Relaxed point defects in K2Sn2O3 (C2/m)

Each is one defect in a periodic cell, named by the atoms that it adds and removes. Nearby atoms may have rearranged, and its site needn't be the most stable one. Unless it was free, the lattice is the bulk crystal's, which may come from another functional.

One Sn vacancy (K16O24Sn15, charge -2), relaxed in r2SCAN+rVV10:
55
Lattice="-11.5638 0 0.0411 5.762 8.312 5.9216 -5.762 8.312 -5.9216" pbc="T T T"
Sn -7.185 6.264 -4.45
O -7.378 8.313 -4.496
K -4.476 8.296 -4.481
Sn -7.185 10.357 -4.437
K -10.199 8.466 -4.04
O -11.761 10.436 -3.077
O -5.775 6.222 -2.959
O -11.585 6.176 -2.933
O -5.778 10.412 -2.94
K -12.959 4.166 -1.493
Sn -4.357 6.202 -1.464
K -7.17 8.337 -1.519
Sn -4.334 10.415 -1.464
K -12.797 12.322 -1.535
Sn -4.349 14.519 -1.455
Sn -4.346 2.092 -1.444
K -7.053 4.136 -1.434
O -4.147 4.161 -1.39
Sn -10.131 6.065 -1.431
O -9.713 7.981 -1.377
K -7.041 12.472 -1.415
O -4.131 12.462 -1.406
K -12.416 8.589 -1.339
O -5.789 1.946 -0.027
O -0.03 2.178 -0.004
O -0.03 6.039 0.027
O -5.777 6.394 0.009
O -5.768 10.299 0.014
O -11.559 14.473 0.04
O -5.767 14.646 0.027
O -0.253 10.674 0.176
K -10.326 8.488 1.203
O -7.496 4.236 1.309
Sn -7.303 2.134 1.393
O -7.446 12.466 1.407
K -4.587 4.062 1.516
K 1.366 4.163 1.541
Sn -7.212 6.243 1.485
Sn -1.422 6.256 1.492
O -1.657 8.278 1.485
Sn -7.187 10.428 1.497
K 1.321 12.383 1.472
K -4.497 12.484 1.468
Sn -7.196 14.528 1.508
K -4.389 8.302 1.558
Sn -1.527 10.372 1.624
O -5.775 6.206 2.971
O -0.011 6.203 2.998
O -5.797 10.401 2.997
O 0.02 10.359 3.018
K -1.374 8.303 4.406
Sn -4.39 6.241 4.475
K -7.086 8.298 4.511
O -4.185 8.279 4.49
Sn -4.368 10.349 4.496

One interstitial O atom (K16O25Sn16, charge -2), loosely relaxed in r2SCAN+rVV10:
57
Lattice="-11.5638 0 0.0411 5.762 8.312 5.9216 -5.762 8.312 -5.9216" pbc="T T T"
O -7.349 8.322 -4.623
K -4.505 8.366 -4.586
K -10.121 8.415 -4.273
O -5.738 10.405 -3.065
O -5.789 6.233 -3.006
O -8.696 10.472 -2.974
O -11.594 6.234 -2.919
O -11.668 10.401 -2.87
K -7.259 8.412 -1.667
Sn -4.377 2.104 -1.485
K -12.906 4.081 -1.474
O -4.169 4.159 -1.463
Sn -4.405 6.2 -1.5
Sn -4.408 10.407 -1.529
K -12.962 12.429 -1.494
K -7.173 12.365 -1.508
Sn -4.403 14.499 -1.484
K -7.086 4.161 -1.45
Sn -10.19 6.308 -1.42
K -12.869 8.374 -1.357
Sn -10.129 10.444 -1.439
O -4.176 12.458 -1.419
O -10.016 8.336 -1.332
O -5.841 10.26 -0.051
O -5.756 1.967 0.032
O -11.274 2.201 -0.046
O -0.049 6.132 0.012
O -5.842 6.342 -0.037
O -0.312 10.471 0.036
O -11.553 14.411 -0.02
O -5.763 14.676 0.044
Sn -1.499 2.118 1.406
O -7.457 4.149 1.396
K 1.174 8.392 1.397
O -7.417 12.468 1.442
K -4.529 12.47 1.434
Sn -1.415 14.604 1.404
Sn -7.207 2.102 1.494
K -4.452 4.056 1.477
K 1.334 4.135 1.485
Sn -7.232 6.192 1.469
Sn -1.485 6.245 1.483
K -4.462 8.285 1.506
O -1.734 8.277 1.529
Sn -7.223 10.414 1.464
K 1.311 12.389 1.465
Sn -7.215 14.517 1.493
Sn -1.588 10.358 1.559
O -5.8 6.2 2.934
O -5.781 10.371 2.922
O -0.082 6.2 2.983
O -0.069 10.391 2.989
Sn -4.253 10.321 4.348
Sn -4.373 6.206 4.413
O -4.136 8.244 4.429
K -1.39 8.295 4.406
K -7.023 8.372 4.505

One interstitial O atom (K16O25Sn16, charge -1, atomic moments summing to 0.7 μB), loosely relaxed in r2SCAN+rVV10:
57
Lattice="-11.5638 0 0.0411 5.762 8.312 5.9216 -5.762 8.312 -5.9216" pbc="T T T"
O -7.366 8.313 -4.586
K -4.487 8.317 -4.552
K -10.138 8.4 -4.314
O -5.697 10.375 -3.051
O -5.783 6.229 -3.001
O -8.685 10.619 -2.984
O -11.587 6.229 -2.93
O -11.687 10.377 -2.891
K -7.24 8.398 -1.617
Sn -4.38 2.109 -1.477
K -12.943 4.121 -1.494
K -7.096 4.157 -1.45
O -4.18 4.158 -1.451
Sn -4.406 6.202 -1.488
Sn -10.184 10.398 -1.472
Sn -4.379 10.412 -1.492
K -12.974 12.44 -1.514
K -7.157 12.397 -1.496
Sn -4.392 14.506 -1.475
Sn -10.18 6.293 -1.441
K -12.886 8.33 -1.386
O -9.989 8.332 -1.384
O -4.178 12.462 -1.419
O -5.782 1.965 0.015
O -11.442 2.22 -0.008
O -0.036 6.128 -0.005
O -5.847 6.356 -0.034
O -5.826 10.267 -0.034
O -0.169 10.433 -0.003
O -11.579 14.401 -0.008
O -5.77 14.681 0.033
O -7.451 4.152 1.402
K 1.223 8.347 1.399
O -7.42 12.471 1.437
K -4.525 12.472 1.437
Sn -1.425 14.584 1.43
Sn -7.233 2.104 1.47
Sn -1.431 2.057 1.452
K -4.472 4.088 1.474
K 1.349 4.148 1.501
Sn -7.236 6.197 1.467
Sn -1.453 6.249 1.479
K -4.449 8.292 1.517
O -1.695 8.287 1.463
Sn -1.503 10.35 1.506
Sn -7.225 10.422 1.461
K 1.345 12.426 1.484
Sn -7.212 14.52 1.486
O -5.815 6.214 2.944
O -5.807 10.371 2.941
O -0.05 6.221 2.971
O -0.045 10.381 2.97
Sn -4.399 6.218 4.428
K -1.409 8.297 4.394
Sn -4.348 10.327 4.403
K -7.082 8.331 4.495
O -4.171 8.268 4.461

One interstitial K atom (K17O24Sn16, charge +1), relaxed in r2SCAN+rVV10:
57
Lattice="-11.5638 0 0.0411 5.762 8.312 5.9216 -5.762 8.312 -5.9216" pbc="T T T"
O -7.283 8.272 -4.592
K -15.886 8.177 -4.52
Sn -12.894 6.227 -4.32
K -10.062 8.332 -4.291
Sn -12.739 10.43 -4.296
O -5.745 6.231 -3.085
O -11.091 10.676 -3.001
O -6.234 10.668 -2.888
K -8.666 11.904 -2.945
O -11.564 6.208 -2.803
Sn -4.434 6.222 -1.554
K -7.267 8.333 -1.598
Sn -4.58 10.424 -1.599
K -12.997 12.481 -1.561
K -7.114 4.126 -1.499
K -12.941 4.161 -1.491
O -4.183 4.165 -1.548
K -1.442 8.162 -1.366
O -4.169 12.442 -1.396
Sn -4.293 14.511 -1.391
Sn -10.161 6.233 -1.329
O -10.045 8.276 -1.315
Sn -10.341 10.275 -1.09
K -6.843 12.65 -1.004
O -0.534 10.356 -0.171
O -5.944 6.376 -0.133
O -11.568 14.368 -0.078
O -5.772 1.999 -0.036
O -0.002 6.061 0.111
O -5.786 10.309 0.062
O -11.051 2.079 0.202
O -5.632 14.692 0.172
K -4.72 4.335 1.034
Sn -1.242 1.964 1.128
O -7.399 4.131 1.424
Sn -7.271 6.201 1.44
Sn -1.397 14.542 1.37
O -1.705 8.237 1.501
K -4.456 8.287 1.466
K -4.448 12.439 1.537
K 1.389 12.48 1.531
K 1.428 4.174 1.597
Sn -1.399 6.236 1.594
K 1.267 8.237 1.554
Sn -1.57 10.288 1.58
Sn -7.203 10.416 1.563
O -7.378 12.48 1.578
O -5.769 6.261 2.847
O 0.049 10.35 2.845
O -0.013 6.282 3.109
O -5.844 10.352 3.106
Sn -4.395 6.223 4.373
K -7.069 8.23 4.396
O -4.103 8.232 4.447
Sn -4.237 10.281 4.382
Sn 1.413 10.41 4.385
K -1.348 8.292 4.495

One interstitial Sn atom (K16O24Sn17, charge +4), loosely relaxed in r2SCAN+rVV10:
57
Lattice="-11.5638 0 0.0411 5.762 8.312 5.9216 -5.762 8.312 -5.9216" pbc="T T T"
Sn -13.858 7.974 -5.449
Sn -7.228 6.258 -4.421
K -10.197 8.268 -4.409
O -7.504 8.31 -4.371
Sn -7.288 10.365 -4.411
Sn -12.956 5.794 -3.972
K -4.876 8.405 -4.045
O -11.221 6.011 -3.079
O -11.722 10.268 -3.07
O -5.819 6.196 -2.92
O -6.028 10.493 -2.804
Sn -10.192 10.338 -1.658
K -7.045 4.188 -1.561
K -13.111 12.525 -1.562
Sn -4.332 6.167 -1.516
K -12.874 8.341 -1.465
O -10.042 8.305 -1.478
K -7.212 8.308 -1.472
O -4.04 4.161 -1.412
Sn -10.041 6.258 -1.39
Sn -4.493 10.539 -1.437
Sn -10.223 14.442 -1.409
K -1.319 3.956 -1.316
K -7.258 12.443 -1.347
Sn -4.661 14.599 -1.338
Sn -10.073 2.039 -1.247
O -4.454 12.594 -1.191
O -5.773 1.921 -0.22
O -11.515 10.673 -0.166
O -11.578 6.037 -0.072
O -5.65 6.356 0.045
O -0.014 14.576 0.035
O -6.528 14.974 -0.015
O -5.712 10.14 0.141
O 0.075 2.048 0.154
O -1.499 8.383 1.193
Sn -7.072 2.28 1.252
K -10.214 8.36 1.346
Sn -1.324 10.457 1.258
O -7.509 4.22 1.428
K -4.379 4.241 1.402
Sn -7.111 6.281 1.442
Sn -1.387 6.321 1.359
K 1.375 12.507 1.431
K -4.237 8.28 1.529
O -7.447 12.197 1.524
K 1.309 4.205 1.623
K -4.33 12.244 1.561
Sn -7.054 10.173 1.652
O 0.131 10.532 2.733
O 0.012 6.315 2.882
O -5.82 6.368 3.032
O -5.634 10.189 3.137
K -1.175 8.557 3.771
Sn 1.477 10.472 4.275
K 4.393 8.28 4.595
O -3.7 8.205 4.868

One interstitial Sn atom (K16O24Sn17, charge +2), loosely relaxed in r2SCAN+rVV10:
57
Lattice="-11.5638 0 0.0411 5.762 8.312 5.9216 -5.762 8.312 -5.9216" pbc="T T T"
O -7.354 8.169 -4.509
K -4.432 8.189 -4.482
K -10.128 8.357 -4.328
Sn -12.942 6.318 -4.167
O -5.708 6.179 -2.967
O -11.639 10.406 -2.935
O -5.98 10.437 -2.871
O -11.537 6.376 -2.765
Sn -4.346 6.209 -1.451
K -7.165 8.307 -1.542
Sn -10.197 10.45 -1.461
Sn -4.454 10.401 -1.518
K -13.025 12.484 -1.518
Sn -4.333 2.128 -1.441
K -7.055 4.167 -1.426
O -4.067 4.171 -1.356
Sn -10.019 6.397 -1.377
O -9.872 8.43 -1.359
K -12.846 8.461 -1.371
K -12.826 4.175 -1.342
O -4.478 12.486 -1.26
Sn -6.631 12.488 -0.469
O -5.793 1.96 0.013
O -5.789 6.393 0.017
O -11.552 10.61 0.046
O -11.551 14.34 0.032
O -11.353 2.1 0.145
O -11.319 6.257 0.173
O -5.761 10.533 0.158
O -5.759 14.446 0.171
Sn -1.379 1.852 1.327
K -4.745 4.176 1.308
Sn -1.366 6.491 1.328
O -7.486 4.171 1.423
O -1.575 8.484 1.406
K 1.338 8.47 1.439
Sn -7.247 2.112 1.466
K 1.336 4.161 1.535
Sn -7.258 6.234 1.461
Sn -1.366 10.514 1.51
K 1.484 12.485 1.533
Sn -1.368 14.451 1.491
K -4.362 8.296 1.584
Sn -7.178 10.357 1.736
O -7.147 12.492 1.673
K -4.302 12.489 1.817
K -2.336 4.17 2.974
O -5.895 6.255 2.987
O 0.067 10.462 2.963
O -0.25 6.196 3.073
O -5.766 10.274 3.13
Sn -4.436 6.202 4.445
Sn 1.292 6.251 4.407
K -1.407 8.35 4.389
K -7.09 8.2 4.541
Sn -4.268 10.252 4.537
O -4.116 8.222 4.565

One interstitial Sn atom (K16O24Sn17, charge +3, atomic moments summing to 0.8 μB), loosely relaxed in r2SCAN+rVV10:
57
Lattice="-11.5638 0 0.0411 5.762 8.312 5.9216 -5.762 8.312 -5.9216" pbc="T T T"
Sn -7.202 6.259 -4.43
K -10.185 8.286 -4.42
O -7.502 8.31 -4.354
Sn -7.297 10.361 -4.429
K -4.882 8.459 -3.954
Sn -12.731 5.888 -3.855
O -10.877 5.941 -3.14
O -11.71 10.242 -3.074
O -5.819 6.196 -2.913
O -6.072 10.541 -2.798
Sn -10.186 10.337 -1.671
K -13.113 12.481 -1.582
K -7.046 4.174 -1.525
Sn -4.505 10.561 -1.457
Sn -10.274 14.45 -1.482
O -4.028 4.207 -1.413
Sn -4.383 6.211 -1.443
O -10.035 8.311 -1.438
K -7.221 8.315 -1.439
K -12.899 8.38 -1.425
Sn -10.1 2.009 -1.306
K -1.332 3.944 -1.305
Sn -9.985 6.262 -1.312
K -7.269 12.494 -1.326
Sn -4.653 14.618 -1.324
O -4.441 12.612 -1.218
O -5.773 2.006 -0.192
O -11.479 10.702 -0.156
O -11.656 6.064 -0.129
O 0.025 14.617 0.043
O -6.479 14.966 -0.001
O 0.076 2.023 0.147
O -5.772 6.275 0.066
O -5.687 10.128 0.131
Sn -8.334 15.959 0.352
O -1.496 8.424 1.242
Sn -7.155 2.121 1.265
Sn -1.269 10.493 1.286
O -7.522 4.096 1.438
K -4.472 4.176 1.397
Sn -7.253 6.173 1.446
Sn -1.394 6.364 1.378
K -10.194 8.392 1.375
K -4.27 12.165 1.523
O -7.279 12.312 1.499
K -10.08 12.574 1.511
K 1.291 4.198 1.603
K -4.306 8.247 1.564
Sn -7.087 10.275 1.607
O 0.191 10.556 2.746
O 0.032 6.352 2.879
O -5.931 6.277 3.026
O -5.705 10.228 3.118
K -1.145 8.62 3.845
Sn 1.496 10.505 4.331
O -3.787 8.224 4.543
K 4.398 8.285 4.558

One interstitial Sn atom (K16O24Sn17, charge +1, atomic moments summing to 0.5 μB), relaxed in r2SCAN+rVV10:
57
Lattice="-11.5638 0 0.0411 5.762 8.312 5.9216 -5.762 8.312 -5.9216" pbc="T T T"
O -7.345 8.165 -4.504
K -4.425 8.197 -4.459
K -10.133 8.349 -4.368
Sn -12.938 6.313 -4.183
O -5.701 6.177 -2.966
O -11.647 10.407 -2.936
O -5.973 10.43 -2.882
O -11.522 6.368 -2.778
Sn -4.319 2.099 -1.462
K -7.16 8.329 -1.501
Sn -10.209 10.448 -1.463
Sn -4.465 10.432 -1.492
K -13.041 12.496 -1.53
Sn -10.19 14.509 -1.47
K -12.838 4.153 -1.373
K -7.041 4.168 -1.414
Sn -4.352 6.2 -1.433
Sn -10.023 6.395 -1.381
O -9.88 8.43 -1.37
K -12.856 8.451 -1.387
O -4.078 4.165 -1.342
O -4.489 12.509 -1.234
Sn -6.627 12.515 -0.453
O -5.793 1.987 0.009
O -5.81 6.367 0.015
O -0.001 10.603 0.001
O -11.549 14.336 0.036
O -11.341 2.096 0.147
O -11.345 6.261 0.148
O -5.776 10.545 0.162
O -5.763 14.449 0.168
Sn -1.367 1.848 1.325
K -4.749 4.183 1.309
Sn -1.377 6.484 1.33
O -7.478 4.18 1.408
O -1.592 8.481 1.387
Sn -7.248 2.127 1.454
Sn -7.282 6.263 1.492
K 1.344 8.456 1.453
Sn -1.378 10.509 1.508
Sn -1.364 14.447 1.498
K 1.336 4.185 1.556
K -4.393 8.292 1.576
K 1.505 12.465 1.552
O -7.152 12.489 1.671
Sn -7.205 10.296 1.776
K -4.319 12.48 1.809
K -2.326 4.17 2.976
O -0.24 6.212 3.044
O -5.872 6.257 2.984
O 0.049 10.456 2.961
O -5.719 10.278 3.124
Sn 1.355 6.317 4.349
K -1.375 8.33 4.412
K -7.102 8.197 4.533
Sn -4.25 10.248 4.541
O -4.104 8.214 4.593

O in place of one K atom (K15O25Sn16, charge +1), loosely relaxed in r2SCAN+rVV10:
56
Lattice="-11.5638 0 0.0411 5.762 8.312 5.9216 -5.762 8.312 -5.9216" pbc="T T T"
Sn -7.205 6.287 -4.465
Sn -12.753 10.218 -4.464
Sn -12.779 6.414 -4.414
O -13.493 8.316 -4.378
O -7.391 8.316 -4.433
Sn -7.19 10.345 -4.439
K -10.022 8.307 -4.327
O -5.928 6.019 -2.908
O -11.543 6.358 -2.887
O -11.587 10.277 -2.883
O -5.907 10.585 -2.879
K -7.113 8.311 -1.564
K -7.145 4.05 -1.472
Sn -4.46 6.126 -1.526
K -13.015 12.384 -1.461
Sn -10.211 2.004 -1.391
O -4.169 4.09 -1.406
K -12.981 4.248 -1.424
Sn -10.133 6.291 -1.363
K -1.414 8.32 -1.427
Sn -10.161 10.339 -1.375
Sn -4.481 10.505 -1.449
O -4.205 12.549 -1.363
K -7.154 12.575 -1.444
O -9.861 8.319 -1.321
O -0.109 2.263 -0.054
O -0.139 14.355 -0.09
O -5.719 1.786 -0.034
O -5.845 6.193 0.023
O -0.021 6.19 0.016
O -0.053 10.45 0.001
O -5.794 14.792 -0.023
O -5.921 10.424 0.052
O -7.629 3.801 1.409
K -4.387 4.098 1.431
O -1.741 8.317 1.419
K 1.261 4.128 1.532
Sn -7.225 5.946 1.491
Sn -1.464 6.288 1.473
K -4.537 8.315 1.491
K 1.251 8.312 1.456
Sn -1.474 10.346 1.48
K -4.41 12.542 1.461
K 1.249 12.493 1.493
O -7.647 12.828 1.456
Sn -7.244 10.688 1.563
O -5.819 5.959 2.948
O -0.07 6.29 2.971
O -0.052 10.341 2.958
O -5.795 10.676 2.979
O -4.441 8.301 4.213
K -1.545 8.307 4.342
Sn 1.388 6.265 4.397
Sn 1.424 10.374 4.359
Sn -4.47 6.283 4.499
K -7.149 8.316 4.573

O in place of one K atom (K15O25Sn16, charge -1), loosely relaxed in r2SCAN+rVV10:
56
Lattice="-11.5638 0 0.0411 5.762 8.312 5.9216 -5.762 8.312 -5.9216" pbc="T T T"
O -7.344 8.314 -4.566
Sn -12.951 6.182 -4.366
K -4.47 8.318 -4.383
Sn -7.176 6.289 -4.338
K -10.156 8.262 -4.326
O -5.645 6.156 -3.011
O -11.554 10.382 -2.954
O -6.155 10.818 -2.962
O -11.513 6.118 -2.919
O -3.728 8.997 -1.844
K -12.983 4.163 -1.475
Sn -4.309 6.17 -1.466
Sn -4.853 10.496 -1.522
K -12.955 12.393 -1.53
O -4.182 4.046 -1.421
K -7.03 4.155 -1.433
Sn -10.108 6.247 -1.41
K -12.872 8.259 -1.399
O -10.074 8.273 -1.408
Sn -10.15 10.297 -1.447
O -4.09 12.343 -1.409
K -7.316 12.621 -1.366
Sn -4.372 14.422 -1.438
Sn -10.25 14.566 -1.421
O -5.793 1.905 0.005
O 0.018 6.073 0.037
O -5.695 6.237 0.047
O -0.015 10.455 -0.003
O -0.127 14.36 -0.021
O -5.781 14.577 0.035
O 0.012 2.216 0.068
O -5.723 10.363 0.226
Sn -1.581 2.036 1.362
O -7.436 4.133 1.439
K -4.536 4.131 1.432
Sn -7.197 6.196 1.418
K 1.274 8.27 1.421
Sn -7.207 2.078 1.482
K 1.375 4.147 1.501
Sn -1.415 6.211 1.491
K -4.423 8.278 1.461
O -1.633 8.25 1.489
Sn -1.441 10.302 1.459
Sn -7.301 10.405 1.528
K -4.489 12.425 1.526
K 1.325 12.432 1.541
O -7.486 12.456 1.478
O -5.854 6.247 2.984
O -0.02 6.187 3.014
O -0.055 10.348 2.958
O -5.967 10.326 3.078
K -1.443 8.282 4.409
Sn 1.38 10.345 4.442
K -7.164 8.236 4.519
Sn -4.468 10.327 4.481
O -4.24 8.292 4.575

O in place of one K atom (K15O25Sn16, charge -3), loosely relaxed in r2SCAN+rVV10:
56
Lattice="-11.5638 0 0.0411 5.762 8.312 5.9216 -5.762 8.312 -5.9216" pbc="T T T"
O -7.29 8.306 -4.606
K -4.482 8.27 -4.486
Sn -12.917 6.251 -4.351
Sn -7.15 10.318 -4.4
K -10.037 8.239 -4.192
O -8.73 6.083 -3.018
O -5.691 6.126 -3.036
O -5.676 10.533 -3.002
O -11.51 10.482 -2.896
O -11.617 6.233 -2.798
K -7.134 4.311 -1.456
Sn -4.425 6.279 -1.475
Sn -4.346 10.454 -1.466
Sn -10.127 2.108 -1.434
Sn -4.326 2.186 -1.426
K -12.899 4.221 -1.437
O -4.082 4.223 -1.369
Sn -10.012 6.261 -1.399
Sn -10.115 10.351 -1.379
K -7.021 12.495 -1.4
O -4.098 12.515 -1.421
K -12.858 12.582 -1.436
Sn -4.329 14.559 -1.423
K -12.835 8.273 -1.3
O -10.096 8.336 -1.318
O -11.559 2.218 0.039
O -0.002 10.553 0.046
O -11.222 14.497 0.009
O -5.738 2.029 0.06
O -0.29 6.134 0.101
O -5.746 6.271 0.079
O -5.686 10.435 0.072
O -5.719 14.709 0.089
K 1.23 8.269 1.413
Sn -7.157 2.159 1.546
O -7.428 4.193 1.514
K -4.482 4.201 1.486
K 1.334 4.283 1.496
Sn -7.195 6.256 1.505
K -4.423 8.365 1.534
O -1.676 8.417 1.528
Sn -7.161 10.467 1.477
Sn -1.412 10.457 1.538
O -7.408 12.515 1.457
K 1.404 12.522 1.515
K -4.415 12.576 1.517
Sn -1.45 14.53 1.477
Sn -1.546 6.338 1.619
O -5.758 6.291 2.991
O -0.021 6.303 3.049
O -5.786 10.415 3.004
O 0.021 10.444 3.014
Sn -4.212 6.311 4.394
O -4.058 8.396 4.448
K -1.329 8.386 4.458
K -6.989 8.269 4.562

O in place of one K atom (K15O25Sn16, charge -2, atomic moments summing to 0.7 μB), loosely relaxed in r2SCAN+rVV10:
56
Lattice="-11.5638 0 0.0411 5.762 8.312 5.9216 -5.762 8.312 -5.9216" pbc="T T T"
O -7.318 8.334 -4.586
K -4.457 8.331 -4.465
Sn -12.943 6.243 -4.382
Sn -7.147 6.305 -4.378
Sn -7.15 10.356 -4.395
K -10.064 8.258 -4.238
O -8.686 5.972 -3.019
O -5.638 6.17 -3.019
O -5.683 10.536 -2.997
O -11.518 10.475 -2.897
O -11.634 6.26 -2.826
K -12.909 4.206 -1.464
Sn -4.355 10.446 -1.46
K -12.892 12.545 -1.452
Sn -10.14 2.097 -1.434
Sn -4.326 2.174 -1.429
O -4.085 4.212 -1.372
K -7.115 4.288 -1.444
Sn -10.083 6.286 -1.423
Sn -4.381 6.271 -1.435
Sn -10.105 10.354 -1.4
K -7.027 12.493 -1.403
O -4.096 12.508 -1.418
Sn -4.331 14.547 -1.42
K -12.839 8.325 -1.336
O -10.085 8.332 -1.339
O -11.554 2.232 0.048
O 0.026 10.565 0.04
O -5.733 2.006 0.056
O -0.145 6.131 0.058
O -5.709 6.272 0.105
O -5.68 10.426 0.082
O -11.409 14.513 0.057
O -5.739 14.698 0.071
K 1.283 8.315 1.425
Sn -7.154 2.152 1.533
O -7.414 4.188 1.497
K -4.472 4.194 1.492
K 1.376 4.25 1.51
Sn -7.193 6.248 1.492
K -4.412 8.359 1.549
O -1.648 8.4 1.505
Sn -1.393 10.447 1.521
Sn -7.165 10.455 1.471
O -7.407 12.506 1.458
K -4.437 12.545 1.509
K 1.415 12.513 1.535
Sn -1.461 6.335 1.562
O -5.799 6.3 3.016
O 0.006 6.304 3.026
O -5.806 10.399 3.017
O 0.02 10.443 3.009
K -1.352 8.373 4.442
Sn -4.323 6.309 4.459
O -4.112 8.369 4.528
K -7.044 8.319 4.552

O in place of one Sn atom (K16O25Sn15, charge -2), loosely relaxed in r2SCAN+rVV10:
56
Lattice="-11.5638 0 0.0411 5.762 8.312 5.9216 -5.762 8.312 -5.9216" pbc="T T T"
O -7.387 8.312 -4.529
K -4.466 8.289 -4.519
K -10.187 8.443 -4.039
O -11.77 10.439 -3.159
O -5.768 6.236 -2.997
O -5.768 10.397 -2.963
O -11.645 6.238 -2.92
K -12.838 12.438 -1.73
K -7.138 8.341 -1.556
Sn -4.335 2.084 -1.458
K -12.957 4.135 -1.522
K -7.032 4.176 -1.454
Sn -10.153 5.962 -1.481
Sn -4.331 6.204 -1.513
Sn -4.316 10.405 -1.492
O -4.157 4.152 -1.431
O -9.61 7.835 -1.408
K -7.112 12.403 -1.416
O -4.112 12.454 -1.436
K -12.22 8.705 -1.296
O -5.848 1.952 -0.121
O -10.719 10.558 -0.077
O -11.576 2.164 0.011
O 0.012 6.002 0.044
O -5.746 6.396 -0.038
O -5.737 10.291 -0.002
O -11.573 14.52 -0.019
O -5.715 14.643 0.041
O -0.535 11.011 0.156
K -10.189 8.358 1.236
Sn -7.33 2.131 1.332
O -7.494 4.248 1.258
Sn -1.433 6.248 1.443
Sn -7.187 6.259 1.428
O -1.548 8.299 1.429
O -7.391 12.454 1.421
K -4.486 12.482 1.422
Sn -1.416 14.571 1.426
Sn -1.409 2.037 1.454
K -4.578 4.051 1.491
K 1.365 4.136 1.525
K -4.365 8.287 1.516
Sn -7.148 10.413 1.497
K 1.368 12.454 1.488
Sn -7.199 14.52 1.48
Sn -1.563 10.323 1.772
O -5.75 6.218 2.915
O 0.102 10.294 2.928
O -0.118 6.104 3.021
O -5.729 10.409 2.978
Sn -4.378 6.226 4.441
Sn 1.385 6.187 4.417
K -1.37 8.232 4.436
O -4.148 8.263 4.442
K -7.062 8.304 4.477
Sn -4.323 10.334 4.49

O in place of one Sn atom (K16O25Sn15, charge -4), loosely relaxed in r2SCAN+rVV10:
56
Lattice="-11.5638 0 0.0411 5.762 8.312 5.9216 -5.762 8.312 -5.9216" pbc="T T T"
O -7.401 8.299 -4.507
K -4.516 8.285 -4.499
Sn -7.204 10.349 -4.426
K -10.219 8.427 -4.053
O -11.71 10.444 -3.129
O -5.761 6.156 -3.041
O -5.77 10.383 -2.954
O -11.767 6.331 -2.918
K -12.989 4.025 -1.588
K -12.854 12.369 -1.631
Sn -10.288 5.931 -1.51
Sn -4.403 6.192 -1.498
O -9.735 7.792 -1.495
K -7.314 8.509 -1.482
Sn -4.322 10.398 -1.474
O -4.088 12.458 -1.457
Sn -4.412 14.493 -1.504
Sn -4.366 2.082 -1.413
K -7.076 4.165 -1.435
K -12.488 8.597 -1.379
K -7.177 12.325 -1.38
Sn -10.013 2.062 -1.315
O -4.203 4.157 -1.301
O -8.589 10.511 -0.157
O -5.957 1.942 -0.136
O -5.86 6.413 -0.059
O -0.088 14.468 -0.087
O -0.053 2.169 0.027
O -0.102 5.995 0.026
O -5.756 14.621 0.04
O -5.626 10.309 0.077
O -0.626 10.715 0.131
K -10.269 8.697 0.911
K -10.216 12.203 1.176
O -7.509 4.226 1.297
Sn -7.34 2.116 1.411
Sn -7.275 6.262 1.436
Sn -7.32 10.369 1.381
K -4.56 12.425 1.443
Sn -1.452 14.561 1.44
K -4.612 4.074 1.509
K 1.332 4.147 1.544
Sn -1.5 6.227 1.48
O -1.692 8.255 1.529
Sn -7.278 14.483 1.454
K -4.479 8.392 1.612
O -7.375 12.464 1.589
Sn -1.587 10.338 1.775
O -5.814 6.254 2.905
O 0.183 10.311 2.895
O -0.145 6.068 3.021
O -5.499 10.526 3.083
Sn -4.432 6.235 4.431
K -1.402 8.232 4.413
K -7.043 8.42 4.424
O -4.153 8.242 4.533

O in place of one Sn atom (K16O25Sn15, charge -1, atomic moments summing to 0.8 μB), loosely relaxed in r2SCAN+rVV10:
56
Lattice="-11.5638 0 0.0411 5.762 8.312 5.9216 -5.762 8.312 -5.9216" pbc="T T T"
O -7.383 8.324 -4.532
K -4.455 8.295 -4.508
K -10.192 8.453 -4.041
O -11.823 10.416 -3.145
O -5.752 6.241 -3.005
O -5.765 10.395 -2.96
O -11.617 6.188 -2.918
K -12.852 12.461 -1.738
K -7.145 8.343 -1.559
Sn -4.323 2.094 -1.455
K -12.977 4.128 -1.519
K -7.009 4.204 -1.46
Sn -4.326 6.211 -1.514
Sn -4.318 10.409 -1.49
Sn -4.361 14.501 -1.493
O -4.161 4.159 -1.444
Sn -10.185 5.977 -1.449
O -9.644 7.851 -1.384
K -7.092 12.414 -1.42
O -4.108 12.456 -1.434
K -12.328 8.627 -1.326
O -5.838 1.963 -0.121
O -10.756 10.494 -0.089
O -11.549 2.177 0.01
O -0.016 5.962 0.046
O -5.746 6.396 -0.045
O -5.739 10.288 -0.005
O -11.557 14.528 -0.025
O -5.704 14.641 0.048
O -0.553 10.946 0.11
Sn -7.331 2.157 1.301
O -7.488 4.258 1.257
K -10.19 8.323 1.281
Sn -1.392 2.045 1.449
Sn -7.174 6.267 1.426
O -1.585 8.292 1.431
O -7.412 12.456 1.407
K -4.471 12.483 1.414
Sn -1.399 14.589 1.422
K -4.578 4.05 1.493
Sn -1.437 6.24 1.472
K -4.373 8.289 1.503
Sn -7.141 10.42 1.493
K 1.364 12.452 1.475
Sn -7.179 14.509 1.481
K 1.369 4.142 1.551
Sn -1.55 10.299 1.799
O -5.736 6.232 2.915
O 0.13 10.28 2.911
O -0.095 6.131 3.018
O -5.72 10.419 2.973
Sn -4.365 6.264 4.437
K -1.345 8.224 4.46
K -7.067 8.315 4.477
O -4.117 8.308 4.451
Sn -4.338 10.357 4.483
